Relaxed structures from a DFT study of N on O's site in amorphous In-Ga-Zn oxide (In:Ga:Zn = 2:1:1)

They can include metastable forms and reference structures, such as a clean host or a free molecule. Learned potentials proposed many of the starting structures, and made any amorphous part.

A periodic cell (Ga18In36NO98Zn18, charge -1), relaxed in HSE06:
171
Lattice="12.999 0 0 0 12.999 0 0 0 12.999" pbc="T T T"
O 4.315 7.571 0.047
In 7.51 9.349 0.01
O 5.566 9.977 0.051
In 6.577 0.43 0.231
Zn 0.842 1.111 0.152
O 1.365 2.957 0.171
O 9.59 9.484 0.277
In 10.104 4.622 0.387
O 7.911 11.778 0.368
O 0.73 10.312 0.473
In 3.443 2.56 0.631
In 0.537 4.729 0.831
O 10.834 12.266 0.826
In 6.478 3.707 0.907
O 8.195 4.95 0.899
In 2.408 11.733 0.944
In 10.538 1.299 0.972
O 4.512 4.357 1.055
In 0.186 8.207 1.092
O 5.324 1.658 1.305
O 11.653 3.382 1.469
O 8.494 0.98 1.745
O 12.493 6.299 1.659
Ga 7.924 6.714 1.692
O 0.736 12.845 1.726
Zn 5.474 10.742 1.794
Zn 3.892 7.967 1.873
In 12.308 11.235 1.853
O 9.759 6.801 2.13
O 1.98 7.803 2.075
Ga 8.387 12.106 2.16
O 7.677 8.791 2.277
In 9.799 9.003 2.305
O 11.868 9.241 2.278
O 3.852 11.86 2.378
O 2.911 1.966 2.731
O 6.626 11.998 2.713
O 1.645 4.802 2.758
Zn 4.669 0.742 2.932
O 7.12 3.677 2.933
O 11.083 1.224 3.015
O 6.657 6.576 3.039
O 4.898 9.186 2.996
O 9.634 11.124 3.076
Zn 1.392 0.732 3.301
Ga 11.813 2.9 3.257
In 11.317 6.261 3.403
Ga 1.694 6.572 3.421
In 7.934 1.917 3.543
Ga 2.122 3.34 3.733
Ga 6.487 8.525 3.83
Zn 3.813 10.628 3.969
O 12.547 11.285 4.033
O 0.449 2.418 4.064
O 11.114 4.328 4.096
Ga 6.95 5.09 4.098
O 6.021 1.247 4.298
O 0.104 6.859 4.298
O 10.058 8.615 4.448
In 10.764 12.643 4.364
O 3.175 6.795 4.454
O 8.616 0.125 4.564
O 2.107 12.816 4.776
Zn 11.635 9.695 4.938
In 6.664 12.116 4.93
O 2.553 9.67 5.027
Zn 8.975 10.269 4.952
O 9.081 2.739 5.115
N 7.113 9.994 5.093
O 4.668 11.849 5.194
O 2.938 3.593 5.316
O 5.657 4.515 5.282
O 8.273 5.716 5.283
Zn 3.881 5.289 5.396
O 5.811 7.715 5.466
In 1.16 11.129 5.517
Zn 5.501 2.603 5.599
Zn 9.301 7.413 5.821
O 10.929 6.341 5.901
O 10.433 11.135 5.875
O 11.672 0.522 6.01
Zn 12.922 1.986 6.014
In 10.063 4.381 5.974
In 3.727 8.179 6.025
Ga 3.474 12.928 6.035
Ga 12.652 7 6.077
O 12.659 8.807 6.303
In 8.575 1.248 6.411
Zn 6.805 6.372 6.548
O 4.296 1.408 6.775
Ga 6.712 9.289 6.806
O 7.167 12.711 6.982
O 1.348 1.431 7.124
O 6.93 2.362 7.083
Zn 2.721 2.712 7.054
O 11.841 3.341 7.104
O 3.759 6.286 7.147
O 0.709 6.038 7.181
O 2.69 11.766 7.235
O 8.066 7.973 7.269
O 0.06 11.386 7.296
Ga 11.302 12.127 7.3
O 5.038 9.023 7.65
O 9.835 0.502 7.844
O 9.045 4.28 7.795
O 2.38 8.784 7.859
Zn 0.547 9.503 7.868
O 6.399 5.336 8.071
Ga 7.272 3.74 8.238
In 5.779 0.887 8.314
Zn 11.242 1.896 8.301
O 7.349 10.278 8.444
O 2.631 4 8.518
In 12.882 4.674 8.494
In 2.244 6.799 8.51
In 1.298 12.885 8.507
In 4.518 4.848 8.64
In 3.639 10.412 8.591
O 10.395 10.992 8.631
In 8.519 12.012 8.559
O 12.241 0.298 9.074
O 5.415 2.92 9.136
O 4.811 12.143 9.185
O 11.149 5.489 9.297
In 8.361 8.686 9.365
Zn 5.246 7.819 9.514
Ga 9.607 4.467 9.575
O 12.96 9.276 9.649
O 7.372 0.324 9.743
Ga 11.29 9.918 9.812
O 2.498 1.019 9.861
O 10.429 2.74 9.884
O 0.831 6.222 9.875
O 2.022 11.34 9.88
O 0.314 3.27 9.972
O 7.916 3.555 9.984
O 3.962 6.379 9.981
O 10.265 8.422 10.112
O 7.026 7.375 10.178
In 2.303 2.978 10.334
O 4.811 9.566 10.357
In 6.258 11.228 10.487
Ga 11.606 12.909 10.742
In 8.65 1.785 10.876
In 11.28 6.725 10.935
Zn 5.867 3.227 10.984
O 8.04 10.255 11.039
In 3.467 12.618 11.027
O 9.786 0.007 11.062
O 9.304 5.631 11.192
O 11.725 11.1 11.23
O 2.367 8.469 11.292
In 1.051 10.087 11.301
In 11.864 3.027 11.393
Ga 7.523 6.178 11.522
Ga 1.356 6.959 11.45
O 3.849 3.409 11.596
O 6.134 5.012 11.847
O 5.404 12.593 11.796
O 12.287 1.072 12.032
O 12.749 7.759 12.066
Ga 4.068 9.167 12.063
O 11.822 4.954 12.235
O 7.044 2.242 12.279
O 3.077 10.797 12.256
In 9.713 11.273 12.287
In 4.107 5.583 12.351
O 9.944 2.65 12.519
O 1.983 5.706 12.591
O 2.711 0.554 12.838
O 7.552 7.304 12.974
